Relaxed point defects in La3ScO6 (R-3)

Each is one defect in a periodic cell, named by the atoms that it adds and removes. Nearby atoms may have rearranged, and its site needn't be the most stable one. Unless it was free, the lattice is the bulk crystal's, which may come from another functional.

One interstitial Cd atom (CdLa18O36Sc6, charge +2), loosely relaxed in r2SCAN:
61
Lattice="5.0038 -8.6668 0 -5.0038 -8.6668 0 0 0 -11.4247" pbc="T T T"
Sc -4.998 -8.667 -11.328
O -1.216 -12.96 -10.673
O 1.831 -11.915 -10.669
O -0.589 -9.809 -10.678
La 1.016 -8.042 -9.979
La -2.469 -5.531 -9.972
La 1.452 -3.769 -9.975
O 3.384 -8.412 -9.876
O -3.971 -7.394 -9.863
O 0.598 -1.528 -9.864
Sc 0.007 -11.564 -9.582
La -1.003 -14.752 -9.179
La 3.273 -10.823 -9.183
La -2.244 -9.091 -9.188
O -0.959 -7.142 -8.947
O 1.671 -5.93 -8.941
O -0.7 -4.256 -8.941
O 0.721 -13.275 -8.474
O -1.84 -11.325 -8.479
O 1.129 -10.08 -8.47
Cd -4.986 -8.665 -8.115
Sc 0.003 -5.778 -7.609
O -0.701 -15.615 -6.83
O 3.863 -10.123 -6.829
O -3.135 -8.931 -6.85
O 0.65 -7.353 -6.314
O -1.686 -5.552 -6.323
O 1.039 -4.43 -6.315
La 0.935 -13.871 -6.172
La -2.469 -11.212 -6.178
La 1.531 -9.597 -6.174
Sc 4.987 -8.666 -5.367
La -1.526 -7.734 -5.273
La 2.453 -6.113 -5.269
La -0.924 -3.488 -5.264
O -1.044 -12.902 -5.159
O 1.695 -11.793 -5.153
O -0.639 -9.979 -5.157
O 3.148 -8.4 -4.552
O -3.843 -7.187 -4.565
O 0.702 -1.74 -4.566
Sc 0.003 -11.557 -3.852
O -1.181 -7.272 -2.984
O 1.885 -6.058 -2.982
O -0.698 -4.011 -2.981
O 0.634 -13.149 -2.551
O -1.697 -11.305 -2.557
O 1.067 -10.215 -2.55
La 2.55 -8.314 -2.267
La -3.464 -6.715 -2.276
La 0.92 -2.301 -2.279
Sc 0 -5.78 -1.918
La -1.543 -13.491 -1.528
La 2.454 -11.928 -1.525
La -0.9 -9.25 -1.526
O -0.629 -15.746 -1.128
O 3.951 -10.012 -1.125
O -3.305 -8.91 -1.124
O 0.737 -7.53 -0.832
O -1.886 -5.536 -0.832
O 1.155 -4.263 -0.835

One interstitial Cd atom (CdLa18O36Sc6), loosely relaxed in r2SCAN:
61
Lattice="5.0038 -8.6668 0 -5.0038 -8.6668 0 0 0 -11.4247" pbc="T T T"
O -1.166 -13.011 -10.658
O -0.684 -9.813 -10.65
O 1.857 -11.835 -10.649
O 3.263 -8.417 -10.32
O -3.922 -7.286 -10.308
O 0.653 -1.628 -10.298
La 0.95 -8.077 -9.984
La -2.471 -5.458 -9.977
La 1.515 -3.807 -9.972
Sc 0.002 -11.554 -9.562
La -0.963 -14.913 -9.203
La 3.401 -10.704 -9.198
La -2.431 -9.038 -9.202
O -1.039 -7.124 -8.963
O 1.679 -6.009 -8.964
O -0.646 -4.21 -8.962
O 0.7 -13.297 -8.484
O -1.858 -11.284 -8.479
O 1.171 -10.077 -8.479
Cd -0.005 -17.313 -7.85
Sc -0.001 -5.782 -7.65
O -0.855 -15.293 -6.742
O 3.698 -10.395 -6.714
O -2.852 -8.958 -6.726
O 0.658 -7.355 -6.355
O -1.696 -5.565 -6.362
O 1.031 -4.425 -6.357
La 0.896 -13.843 -6.176
La -2.432 -11.2 -6.167
La 1.536 -9.636 -6.167
La -1.474 -7.726 -5.276
La 2.419 -6.076 -5.269
La -0.948 -3.543 -5.263
Sc 0.001 -0.021 -5.205
O -1.063 -12.865 -5.072
O 1.668 -11.826 -5.077
O -0.597 -9.983 -5.083
O 3.13 -8.407 -4.556
O -3.847 -7.181 -4.562
O 0.718 -1.765 -4.549
Sc 0.002 -11.557 -3.81
O -1.156 -7.26 -2.971
O 1.858 -6.042 -2.961
O -0.703 -4.041 -2.961
O 0.65 -13.132 -2.501
O -1.688 -11.327 -2.504
O 1.043 -10.21 -2.501
La 2.492 -8.298 -2.256
La -3.426 -6.685 -2.262
La 0.929 -2.36 -2.258
Sc -0.002 -5.78 -1.892
La -1.525 -13.517 -1.524
La 2.467 -11.898 -1.516
La -0.933 -9.252 -1.516
O -0.632 -15.749 -1.371
O 3.949 -10.009 -1.369
O -3.309 -8.914 -1.361
O 0.672 -7.532 -0.82
O -1.859 -5.488 -0.817
O 1.182 -4.319 -0.814
Sc 0 -17.331 -0.05

One interstitial Cd atom (CdLa18O36Sc6, charge -2), loosely relaxed in r2SCAN:
61
Lattice="5.0038 -8.6668 0 -5.0038 -8.6668 0 0 0 -11.4247" pbc="T T T"
O -1.162 -13.02 -10.683
O 1.84 -11.832 -10.69
O -0.692 -9.823 -10.68
O 3.25 -8.412 -10.302
O -3.92 -7.281 -10.27
O 0.653 -1.634 -10.268
La 0.93 -8.092 -9.989
La -2.477 -5.429 -9.989
La 1.536 -3.812 -9.987
Sc -0.003 -11.556 -9.598
La -0.946 -14.976 -9.201
La 3.427 -10.67 -9.223
La -2.486 -9.029 -9.21
O -1.042 -7.097 -9.029
O 1.66 -6.02 -9.025
O -0.622 -4.23 -9.038
O 0.742 -13.277 -8.52
O -1.86 -11.336 -8.515
O 1.118 -10.053 -8.522
Sc -0.001 -5.779 -7.715
Cd 4.979 -8.675 -7.387
O -0.982 -14.984 -6.89
O 3.457 -10.731 -6.914
O -2.495 -8.98 -6.895
O 0.661 -7.351 -6.414
O -1.686 -5.563 -6.416
O 1.035 -4.425 -6.417
La 0.887 -13.804 -6.205
La -2.398 -11.195 -6.2
La 1.525 -9.673 -6.204
La -1.446 -7.698 -5.306
La 2.392 -6.07 -5.305
La -0.934 -3.57 -5.301
O -1.074 -12.845 -5.016
O 1.666 -11.843 -5
O -0.574 -9.981 -5.03
Sc -4.993 -8.663 -4.699
O 3.005 -8.412 -4.635
O -3.772 -7.045 -4.641
O 0.783 -1.866 -4.636
Sc 0.001 -11.553 -3.783
O -1.168 -7.255 -2.968
O 1.862 -6.056 -2.966
O -0.687 -4.031 -2.963
O 0.629 -13.149 -2.463
O -1.694 -11.298 -2.47
O 1.066 -10.214 -2.461
La 2.549 -8.314 -2.259
La -3.474 -6.729 -2.269
La 0.918 -2.291 -2.263
Sc 0.001 -5.779 -1.898
La -1.548 -13.509 -1.521
La 2.473 -11.922 -1.526
La -0.916 -9.236 -1.513
O -0.653 -15.715 -1.256
O 3.931 -10.047 -1.248
O -3.266 -8.908 -1.232
O 0.691 -7.521 -0.831
O -1.859 -5.506 -0.836
O 1.166 -4.307 -0.832
Sc -5.003 -8.664 -0.001

One interstitial Cd atom (CdLa18O36Sc6, charge -4, atomic moments summing to 1.1 μB), loosely relaxed in r2SCAN:
61
Lattice="5.0038 -8.6668 0 -5.0038 -8.6668 0 0 0 -11.4247" pbc="T T T"
Sc 4.975 -8.693 -11.423
O 1.8 -11.932 -10.735
O -0.747 -9.89 -10.665
O 0.732 -1.717 -10.561
O -1.216 -13.09 -10.543
O 3.267 -8.519 -10.253
O -3.952 -7.396 -10.167
La 0.944 -8.121 -9.964
La -2.5 -5.516 -10.03
La 1.548 -3.811 -9.804
Sc -0.043 -11.649 -9.573
La 3.284 -10.839 -9.225
La -2.503 -9.101 -9.132
O -0.619 -4.403 -9.099
O -1.038 -7.159 -8.989
O 1.765 -6.114 -8.87
La -0.883 -15.284 -8.833
O 1.059 -10.023 -8.58
O 0.706 -13.467 -8.526
O -1.712 -11.36 -8.364
Sc 0.025 -5.839 -7.659
Cd 0.063 -0.981 -7.402
O 2.616 -11.63 -7.076
O -2.513 -8.876 -6.797
O -0.63 -15.238 -6.482
O 0.746 -7.376 -6.396
O 1.121 -4.465 -6.358
O -1.529 -5.562 -6.303
La 1.126 -13.596 -6.183
La 1.577 -9.723 -6.205
La -2.387 -11.107 -6.124
La -0.827 -3.394 -5.381
La 2.471 -6.038 -5.255
La -1.35 -7.679 -5.23
Sc -0.033 -16.983 -5.069
O -0.972 -12.782 -5.055
O -0.489 -9.962 -4.965
O 2.917 -8.433 -4.651
O -3.563 -6.911 -4.661
O 1.823 -11.821 -4.543
O 0.779 -1.537 -4.45
Sc -0.012 -11.547 -3.693
O 1.864 -6.024 -2.957
O -0.595 -4.037 -2.992
O -1.138 -7.262 -2.913
O -1.72 -11.326 -2.402
O 0.541 -13.149 -2.328
O 1.002 -10.183 -2.32
La 2.529 -8.299 -2.316
La -3.522 -6.701 -2.346
La 0.929 -2.318 -2.185
Sc 0.01 -5.768 -1.876
La 2.477 -11.943 -1.639
La -0.956 -9.214 -1.459
O 3.898 -10.015 -1.385
O -3.328 -8.833 -1.365
La -1.577 -13.545 -1.344
O -0.68 -15.738 -1.225
O -1.888 -5.514 -0.871
O 0.701 -7.517 -0.803
O 1.142 -4.36 -0.728

One interstitial Cd atom (CdLa18O36Sc6, charge -3, atomic moments summing to 0.4 μB), loosely relaxed in r2SCAN:
61
Lattice="5.0038 -8.6668 0 -5.0038 -8.6668 0 0 0 -11.4247" pbc="T T T"
O -1.184 -13.064 -10.669
O 1.803 -11.843 -10.736
O -0.727 -9.835 -10.667
O 3.209 -8.431 -10.48
O 0.637 -1.661 -10.406
O -3.953 -7.308 -10.238
La -2.496 -5.434 -10.009
La 1.534 -3.817 -9.975
La 0.921 -8.123 -9.931
Sc -0.029 -11.58 -9.603
La 3.395 -10.69 -9.282
La -0.972 -15.032 -9.157
La -2.533 -9.036 -9.167
O -0.632 -4.251 -9.072
O -1.062 -7.088 -9.025
O 1.648 -6.024 -9.019
O 0.748 -13.295 -8.544
O -1.873 -11.359 -8.508
O 1.06 -10.114 -8.519
Sc -0.008 -5.767 -7.714
Cd 4.773 -8.854 -7.367
O 3.344 -10.905 -6.969
O -0.913 -14.895 -6.864
O -2.327 -8.961 -6.901
O 0.679 -7.321 -6.407
O -1.665 -5.542 -6.405
O 1.057 -4.425 -6.413
La 0.922 -13.737 -6.207
La -2.394 -11.146 -6.199
La 1.56 -9.66 -6.233
La -1.405 -7.685 -5.298
La 2.438 -6.077 -5.317
La -0.9 -3.549 -5.295
O -1.073 -12.803 -4.99
O -0.541 -9.95 -4.98
O 1.702 -11.827 -4.904
Sc -4.962 -8.632 -4.708
O -3.74 -7.001 -4.672
O 3.037 -8.413 -4.554
O 0.8 -1.844 -4.586
Sc 0.003 -11.518 -3.764
O -1.146 -7.242 -2.957
O 1.858 -6.047 -2.967
O -0.663 -4.039 -2.96
O 0.624 -13.135 -2.443
O -1.684 -11.295 -2.421
O 1.053 -10.194 -2.397
La -3.452 -6.691 -2.303
La 2.516 -8.287 -2.201
La 0.945 -2.313 -2.224
Sc 0.007 -5.774 -1.886
La 2.478 -11.921 -1.556
La -1.539 -13.513 -1.507
La -0.928 -9.216 -1.482
O 3.948 -10.035 -1.36
O -0.614 -15.702 -1.323
O -3.269 -8.869 -1.285
O 0.664 -7.5 -0.788
O -1.86 -5.497 -0.842
O 1.176 -4.318 -0.824
Sc -4.996 -8.656 -0.045

One interstitial Cd atom (CdLa18O36Sc6, charge -1, atomic moments summing to 0.6 μB), loosely relaxed in r2SCAN:
61
Lattice="5.0038 -8.6668 0 -5.0038 -8.6668 0 0 0 -11.4247" pbc="T T T"
O -1.156 -13.025 -10.675
O 1.859 -11.822 -10.67
O -0.698 -9.816 -10.664
O 3.269 -8.42 -10.304
O -3.923 -7.293 -10.294
O 0.648 -1.62 -10.275
La 0.938 -8.093 -9.985
La -2.478 -5.436 -9.981
La 1.535 -3.81 -9.982
Sc 0.002 -11.557 -9.589
La -0.953 -14.956 -9.206
La 3.422 -10.677 -9.198
La -2.47 -9.029 -9.198
O -1.039 -7.103 -9.017
O 1.66 -6.015 -9.022
O -0.629 -4.22 -9.018
O 0.734 -13.278 -8.51
O -1.858 -11.328 -8.507
O 1.132 -10.061 -8.504
Sc 0 -5.78 -7.704
Cd 4.995 -8.651 -7.485
O -0.978 -15.022 -6.875
O 3.525 -10.632 -6.854
O -2.562 -8.984 -6.858
O 0.658 -7.354 -6.404
O -1.697 -5.568 -6.409
O 1.03 -4.425 -6.405
La 0.879 -13.812 -6.199
La -2.397 -11.204 -6.195
La 1.517 -9.664 -6.193
La -1.443 -7.706 -5.301
La 2.385 -6.063 -5.295
La -0.945 -3.578 -5.296
O -1.074 -12.853 -5.014
O 1.661 -11.841 -5.029
O -0.581 -9.983 -5.032
Sc 0.002 -0.01 -4.766
O 3.025 -8.407 -4.601
O -3.796 -7.082 -4.604
O 0.774 -1.856 -4.606
Sc 0.003 -11.557 -3.785
O -1.156 -7.257 -2.966
O 1.854 -6.045 -2.96
O -0.698 -4.045 -2.965
O 0.643 -13.139 -2.462
O -1.689 -11.315 -2.467
O 1.056 -10.212 -2.464
La 2.492 -8.296 -2.251
La -3.425 -6.684 -2.256
La 0.931 -2.36 -2.263
Sc 0 -5.779 -1.895
La -1.536 -13.515 -1.518
La 2.473 -11.906 -1.514
La -0.923 -9.247 -1.505
O -0.637 -15.742 -1.345
O 3.948 -10.019 -1.342
O -3.299 -8.915 -1.331
O 0.685 -7.527 -0.824
O -1.858 -5.498 -0.825
O 1.172 -4.309 -0.825
Sc 0.001 -0.001 -0.036

One interstitial Cd atom (CdLa18O36Sc6, charge +1, atomic moments summing to 0.7 μB), loosely relaxed in r2SCAN:
61
Lattice="5.0038 -8.6668 0 -5.0038 -8.6668 0 0 0 -11.4247" pbc="T T T"
O -1.182 -12.999 -10.662
O 1.847 -11.859 -10.66
O -0.657 -9.811 -10.661
O 3.294 -8.414 -10.187
O -3.935 -7.318 -10.169
O 0.634 -1.602 -10.168
La 0.961 -8.058 -9.988
La -2.46 -5.474 -9.982
La 1.494 -3.806 -9.982
Sc 0.002 -11.557 -9.57
La -0.973 -14.874 -9.221
La 3.36 -10.734 -9.22
La -2.382 -9.056 -9.228
O -1.02 -7.131 -8.945
O 1.68 -5.987 -8.94
O -0.662 -4.219 -8.943
O 0.698 -13.301 -8.487
O -1.86 -11.287 -8.485
O 1.166 -10.077 -8.483
Cd 0.002 -17.326 -7.925
Sc -0.001 -5.78 -7.632
O -0.765 -15.505 -6.765
O -3.052 -8.926 -6.76
O 3.816 -10.229 -6.749
O 0.649 -7.358 -6.331
O -1.696 -5.554 -6.34
O 1.04 -4.428 -6.334
La 0.909 -13.864 -6.188
La -2.459 -11.197 -6.182
La 1.545 -9.614 -6.181
La -1.511 -7.726 -5.28
La 2.443 -6.108 -5.278
La -0.934 -3.506 -5.273
Sc -0.003 -0.012 -5.229
O -1.056 -12.884 -5.142
O 1.681 -11.809 -5.14
O -0.621 -9.979 -5.146
O 3.131 -8.407 -4.537
O -3.847 -7.181 -4.542
O 0.712 -1.756 -4.537
Sc 0.001 -11.557 -3.846
O -1.162 -7.268 -2.989
O 1.871 -6.045 -2.984
O -0.705 -4.03 -2.984
O -1.688 -11.321 -2.552
O 0.641 -13.135 -2.545
O 1.048 -10.214 -2.546
La 2.514 -8.302 -2.255
La -3.439 -6.698 -2.263
La 0.926 -2.339 -2.258
Sc 0 -5.78 -1.911
La -1.534 -13.504 -1.532
La 2.459 -11.908 -1.531
La -0.92 -9.256 -1.53
O -0.632 -15.74 -1.282
O 3.945 -10.014 -1.281
O -3.302 -8.914 -1.273
O 0.69 -7.532 -0.832
O -1.866 -5.501 -0.83
O 1.172 -4.303 -0.828
Sc -5.003 -8.666 -0.001
